Relaxed point defects in Mo2V2O11 (P-1)

Each is one defect in a periodic cell, named by the atoms that it adds and removes. Nearby atoms may have rearranged, and its site needn't be the most stable one. Unless it was free, the lattice is the bulk crystal's, which may come from another functional.

One interstitial Li atom (LiMo10O55V10), relaxed in r2SCAN with the lattice free:
76
Lattice="1.0716 -7.3193 4.1953 0.5026 -3.5722 -8.4384 14.2302 -7.1313 -12.664" pbc="T T T"
O 15.786 -17.949 -16.923
O 15.278 -14.446 -16.921
O 13.182 -12.892 -16.878
O 12.655 -9.249 -16.851
Mo 12.965 -11.13 -16.467
O 13.553 -14.762 -14.804
O 12.957 -11.118 -14.772
O 8.976 -7.847 -14.752
V 9.401 -11.577 -13.192
V 8.876 -7.856 -13.178
O 11.628 -15.006 -12.744
O 13.088 -12.926 -12.678
O 8.799 -9.779 -12.739
O 12.7 -9.258 -12.678
O 7.016 -8.172 -12.672
O 15.27 -14.375 -12.62
O 11.033 -11.205 -12.635
O 14.76 -10.838 -12.646
O 10.532 -7.801 -12.58
Mo 13.476 -14.809 -12.291
Mo 12.961 -11.162 -12.305
Mo 12.452 -7.497 -12.298
V 6.384 -6.422 -12.236
Li 10.085 -9.59 -11.287
O 6.894 -10.063 -10.68
O 6.362 -6.47 -10.661
O 13.428 -14.777 -10.597
O 12.921 -11.119 -10.609
O 12.451 -7.496 -10.6
O 9.502 -11.353 -10.419
O 8.983 -8.102 -10.405
V 9.436 -11.536 -8.829
V 8.905 -7.952 -8.814
Mo 2.854 -6.83 -8.81
O 9.366 -13.437 -8.553
O 13.086 -12.969 -8.485
O 5.233 -10.343 -8.492
O 4.701 -6.633 -8.459
O 8.278 -6.199 -8.513
O 7.536 -11.861 -8.396
O 11.09 -11.308 -8.365
O 8.799 -9.812 -8.365
O 6.986 -8.23 -8.372
O 10.589 -7.72 -8.41
O 2.543 -5.081 -8.419
O 6.499 -4.574 -8.385
Mo 12.991 -11.199 -8.057
V 6.892 -10.109 -7.967
V 6.393 -6.461 -7.993
O 6.814 -10.133 -6.391
O 6.36 -6.462 -6.415
O 9.432 -11.64 -6.3
O 3.425 -10.525 -6.294
O 8.954 -7.965 -6.331
O 2.857 -6.89 -6.313
O 2.293 -3.247 -6.284
V 9.443 -11.632 -4.721
Mo 3.418 -10.501 -4.602
Mo 2.867 -6.868 -4.62
Mo 2.334 -3.221 -4.592
O 8.851 -9.84 -4.329
O 4.716 -6.688 -4.25
O 5.259 -10.391 -4.198
O 3.199 -8.743 -4.214
O 7.029 -8.254 -4.225
O 2.598 -5.125 -4.218
O 0.52 -3.619 -4.182
O 4.19 -3.076 -4.247
V 6.957 -10.135 -3.798
V 6.405 -6.486 -3.818
O 6.956 -10.107 -2.221
O 2.814 -6.927 -2.076
O 2.33 -3.281 -2.064
Mo 2.863 -6.898 -0.385
O 3.141 -8.79 -0.004
O 2.671 -5.137 0.008
